Relaxed surfaces of LiIn2AsS2 (I-4m2)

Miller indices refer to the conventional cell with roughly a = 4.1 Å, c = 17.4 Å. A slab's termination, or an adsorbate's site, needn't be the most stable one. Unless it was free, the lattice is the bulk crystal's, which may come from another functional.

A (001) slab (4 As, 8 In, 4 Li and 8 S atoms), relaxed in r2SCAN:
24
Lattice="5.8588 0 0 0 5.8588 0 0 0 31.5554" pbc="T T F"
Li 0 0 7.72
S 4.332 1.526 8.459
S 1.526 4.332 8.459
In 2.929 0 9.901
In 0 2.929 9.901
As 1.462 1.462 11.477
As 4.397 4.397 11.477
In 2.929 2.929 13.047
In 0 0 13.054
S 4.393 1.466 14.476
S 1.466 4.393 14.476
Li 2.929 0 15.778
Li 0 2.929 15.778
S 1.463 1.463 17.079
S 4.395 4.395 17.079
In 0 0 18.508
In 2.929 2.929 18.501
As 4.392 1.467 20.078
As 1.467 4.392 20.078
In 2.929 0 21.654
In 0 2.929 21.654
S 1.403 1.403 23.096
S 4.456 4.456 23.096
Li 2.929 2.929 23.836

A (001) slab (2 As, 4 In, 2 Li and 4 S atoms), relaxed in r2SCAN with the first 6 atoms held:
12
Lattice="4.1428 0 0 0 4.1428 0 0 0 30.2521" pbc="T T F"
As 0 2.071 11.474
In 0 0 13.048
S 2.071 0 14.474
Li 2.071 2.071 15.778
S 0 2.071 17.081
In 0 0 18.507
Li 0 0 7.484
S 2.071 0 8.355
In 2.071 2.071 9.905
As 2.071 0 20.065
In 2.071 2.071 21.73
S 0 2.071 23.067

A (116) slab (5 As, 10 In, 5 Li and 10 S atoms), relaxed in r2SCAN:
30
Lattice="5.8588 0 0 0 12.3015 0 0 0 22.739" pbc="T T F"
As 1.595 10.168 6.842
S 1.505 5.847 7.194
S 1.344 1.869 7.346
Li 0.138 3.838 7.527
In 0.44 8.013 7.61
In 0.205 12.159 7.777
In 2.921 5.765 9.247
In 2.787 10.118 9.224
Li 2.766 1.816 9.269
S 4.329 3.726 9.255
As 4.32 7.976 9.276
S 4.237 12.137 9.43
In 5.787 3.716 11.29
S 1.402 1.7 11.386
As 1.399 5.895 11.37
In 5.787 8.074 11.449
S 1.402 10.091 11.353
Li 5.731 12.046 11.37
S 4.237 11.955 13.309
In 2.787 1.673 13.515
As 4.32 3.815 13.463
In 2.921 6.026 13.493
S 4.329 8.065 13.484
Li 2.766 9.975 13.47
In 0.205 11.933 14.962
In 0.44 3.778 15.13
Li 0.138 7.953 15.212
S 1.344 9.922 15.393
S 1.505 5.943 15.545
As 1.595 1.622 15.897

A (101) slab (4 As, 8 In, 4 Li and 8 S atoms), relaxed in r2SCAN with the first 10 atoms held:
24
Lattice="4.1428 0 0 -2.0714 8.8535 0 0 0 29.5078" pbc="T T F"
In 2.071 1.2 11.531
S 0 5.648 12.602
Li 2.071 6.915 12.907
As 2.071 2.246 13.914
In 0 3.777 14.282
S 2.071 7.697 15.226
In 2.071 0.23 15.559
S 0 4.678 16.63
Li 2.071 5.946 16.935
As 2.071 1.277 17.942
S 0 0.771 6.963
In 2.071 1.731 7.856
S 0 6.679 8.606
Li 2.071 7.712 8.803
As 2.071 3.264 9.913
In 0 4.889 10.147
S 2.071 8.696 11.206
In 0 2.799 18.178
S 2.071 6.844 19.296
In 0 8.217 19.755
S 0 3.729 20.582
Li 2.071 4.883 20.583
In 0 1.548 21.73
As 2.071 0.14 22.315

A (100) slab (5 As, 10 In, 5 Li and 10 S atoms), relaxed in r2SCAN:
30
Lattice="4.1428 0 0 0 17.2154 0 0 0 22.6257" pbc="T T F"
As 2.071 4.265 6.803
S 2.071 9.913 6.997
S 2.071 15.92 7.139
Li 0 16.978 7.406
In 0 11.141 7.577
In 0 5.518 7.656
In 2.071 2.848 9.07
In 2.071 14.693 9.15
S 0 1.441 9.201
Li 2.071 8.601 9.236
S 0 7.387 9.287
As 0 13.036 9.266
Li 0 0.142 11.313
As 2.071 4.311 11.313
In 0 5.887 11.313
S 2.071 9.96 11.313
In 0 11.416 11.313
S 2.071 15.957 11.313
S 0 7.387 13.338
S 0 1.441 13.424
Li 2.071 8.601 13.39
As 0 13.036 13.36
In 2.071 14.693 13.476
In 2.071 2.848 13.555
In 0 5.518 14.97
In 0 11.141 15.049
Li 0 16.978 15.219
S 2.071 15.92 15.486
S 2.071 9.913 15.628
As 2.071 4.265 15.823
